Relaxed crystal structures

Na2ZrGe2O7 (C2/c), relaxed in r2SCAN:
{"group": "C2/c", "cell": {"a": 10.045, "b": 5.229, "c": 11.946, "beta": 98.45}, "sites": [["Na", "8f", 0.1426, 0.2025, 0.6775], ["Zr", "4c", 0.25, 0.25, 0], ["Ge", "8f", 0.0474, 0.2949, 0.3791], ["O", "4e", 0, 0.117, 0.25], ["O", "8f", 0.1526, 0.4508, 0.8528], ["O", "8f", 0.1071, 0.4048, 0.0901], ["O", "8f", 0.1308, 0.0682, 0.4684]]}

Na2ZrGe2O7 (C2/c), relaxed in PBEsol:
{"group": "C2/c", "cell": {"a": 10.056, "b": 5.231, "c": 11.929, "beta": 98.32}, "sites": [["Na", "8f", 0.1427, 0.2007, 0.6776], ["Zr", "4c", 0.25, 0.25, 0], ["Ge", "8f", 0.048, 0.2968, 0.3798], ["O", "4e", 0, 0.1174, 0.25], ["O", "8f", 0.1542, 0.4493, 0.8526], ["O", "8f", 0.1071, 0.4074, 0.089], ["O", "8f", 0.1312, 0.0663, 0.4683]]}

Sr2MgGe2O7 (C2/c), relaxed in r2SCAN:
{"group": "C2/c", "cell": {"a": 9.799, "b": 5.445, "c": 12.263, "beta": 105.82}, "sites": [["Sr", "8f", 0.1442, 0.1918, 0.6716], ["Mg", "4c", 0.25, 0.25, 0], ["Ge", "8f", 0.0356, 0.2996, 0.3812], ["O", "4e", 0, 0.1209, 0.25], ["O", "8f", 0.1217, 0.4328, 0.8578], ["O", "8f", 0.138, 0.3695, 0.115], ["O", "8f", 0.126, 0.0797, 0.4731]]}

Na2SnGe2O7 (C2/c), relaxed in r2SCAN:
{"group": "C2/c", "cell": {"a": 9.828, "b": 5.191, "c": 11.901, "beta": 101.33}, "sites": [["Na", "8f", 0.1462, 0.1994, 0.6826], ["Sn", "4c", 0.25, 0.25, 0], ["Ge", "8f", 0.0425, 0.2912, 0.3828], ["O", "4e", 0, 0.115, 0.25], ["O", "8f", 0.1407, 0.4398, 0.8558], ["O", "8f", 0.1194, 0.4023, 0.0967], ["O", "8f", 0.1295, 0.0735, 0.4802]]}

Na2PbGe2O7 (C2/c), relaxed in r2SCAN:
{"group": "C2/c", "cell": {"a": 10.003, "b": 5.292, "c": 12.071, "beta": 102.4}, "sites": [["Na", "8f", 0.1462, 0.2028, 0.6833], ["Pb", "4c", 0.25, 0.25, 0], ["Ge", "8f", 0.0399, 0.2882, 0.3801], ["O", "4e", 0, 0.1078, 0.25], ["O", "8f", 0.1351, 0.4484, 0.8512], ["O", "8f", 0.1202, 0.4005, 0.104], ["O", "8f", 0.1259, 0.0877, 0.4839]]}

Li2SnGe2O7 (C2/c), relaxed in r2SCAN:
{"group": "C2/c", "cell": {"a": 9.969, "b": 4.94, "c": 10.9, "beta": 92.81}, "sites": [["Li", "8f", 0.1433, 0.2123, 0.6759], ["Sn", "4c", 0.25, 0.25, 0], ["Ge", "8f", 0.0542, 0.2933, 0.382], ["O", "4e", 0, 0.0876, 0.25], ["O", "8f", 0.171, 0.4542, 0.8408], ["O", "8f", 0.1004, 0.4432, 0.0884], ["O", "8f", 0.1294, 0.0712, 0.4862]]}

Pb2CuGe2O7 (C2/c), relaxed in r2SCAN:
{"group": "C2/c", "cell": {"a": 14.733, "b": 6.903, "c": 7.725, "beta": 103.11}, "sites": [["Pb", "8f", 0.1842, 0.8505, 0.2905], ["Cu", "4a", 0, 0, 0], ["Ge", "8f", 0.1006, 0.3232, 0.3193], ["O", "4e", 0, 0.4685, 0.25], ["O", "8f", 0.1004, 0.1337, 0.1647], ["O", "8f", 0.091, 0.2045, 0.5164], ["O", "8f", 0.202, 0.4582, 0.3442]]}

Pb2PdGe2O7 (C2/c), relaxed in r2SCAN:
{"group": "C2/c", "cell": {"a": 14.931, "b": 6.805, "c": 7.515, "beta": 101.92}, "sites": [["Pb", "8f", 0.1806, 0.8625, 0.2983], ["Pd", "4a", 0, 0, 0], ["Ge", "8f", 0.1016, 0.3407, 0.3055], ["O", "4e", 0, 0.4808, 0.25], ["O", "8f", 0.1066, 0.1627, 0.1359], ["O", "8f", 0.0992, 0.2035, 0.5044], ["O", "8f", 0.1993, 0.4837, 0.3328]]}

Sr2CdGe2O7 (C2/c), relaxed in r2SCAN:
{"group": "C2/c", "cell": {"a": 10.109, "b": 5.584, "c": 12.644, "beta": 107.88}, "sites": [["Sr", "8f", 0.1406, 0.2015, 0.6751], ["Cd", "4c", 0.25, 0.25, 0], ["Ge", "8f", 0.0253, 0.2975, 0.3748], ["O", "4e", 0, 0.1126, 0.25], ["O", "8f", 0.1023, 0.4329, 0.8551], ["O", "8f", 0.151, 0.3562, 0.1382], ["O", "8f", 0.1158, 0.1106, 0.4792]]}

Na2ThGe2O7 (C2/c), relaxed in r2SCAN:
{"group": "C2/c", "cell": {"a": 10.522, "b": 5.437, "c": 12.39, "beta": 97.04}, "sites": [["Na", "8f", 0.1384, 0.2154, 0.6764], ["Th", "4c", 0.25, 0.25, 0], ["Ge", "8f", 0.0485, 0.2928, 0.3711], ["O", "4e", 0, 0.1118, 0.25], ["O", "8f", 0.1542, 0.4708, 0.8443], ["O", "8f", 0.0962, 0.4074, 0.0955], ["O", "8f", 0.1259, 0.0851, 0.4624]]}

Li2TiGe2O7 (C2/c), relaxed in r2SCAN:
{"group": "C2/c", "cell": {"a": 9.778, "b": 4.805, "c": 10.846, "beta": 91.71}, "sites": [["Li", "8f", 0.1498, 0.2041, 0.6859], ["Ti", "4c", 0.25, 0.25, 0], ["Ge", "8f", 0.055, 0.3002, 0.3831], ["O", "4e", 0, 0.0931, 0.25], ["O", "8f", 0.1786, 0.4514, 0.842], ["O", "8f", 0.1033, 0.4513, 0.0838], ["O", "8f", 0.1318, 0.0483, 0.4752]]}

Sr2PdGe2O7 (Cmcm), relaxed in r2SCAN:
{"group": "Cmcm", "cell": {"a": 15.089, "b": 6.755, "c": 7.45}, "sites": [["Sr", "8g", 0.1616, 0.8497, 0.25], ["Pd", "4a", 0, 0, 0], ["Ge", "8g", 0.0998, 0.3432, 0.25], ["O", "4c", 0, 0.4834, 0.25], ["O", "16h", 0.1026, 0.1793, 0.0646], ["O", "8g", 0.1914, 0.4935, 0.25]]}

Sr2PdGe2O7 (C2/c), relaxed in r2SCAN:
{"group": "C2/c", "cell": {"a": 9.801, "b": 5.928, "c": 11.938, "beta": 93.41}, "sites": [["Sr", "8f", 0.1128, 0.3064, 0.6343], ["Pd", "4c", 0.25, 0.25, 0], ["Ge", "8f", 0.0629, 0.2068, 0.3619], ["O", "4e", 0, 0.0141, 0.25], ["O", "8f", 0.1472, 0.5767, 0.7993], ["O", "8f", 0.059, 0.3098, 0.0498], ["O", "8f", 0.1804, 0.0591, 0.4512]]}
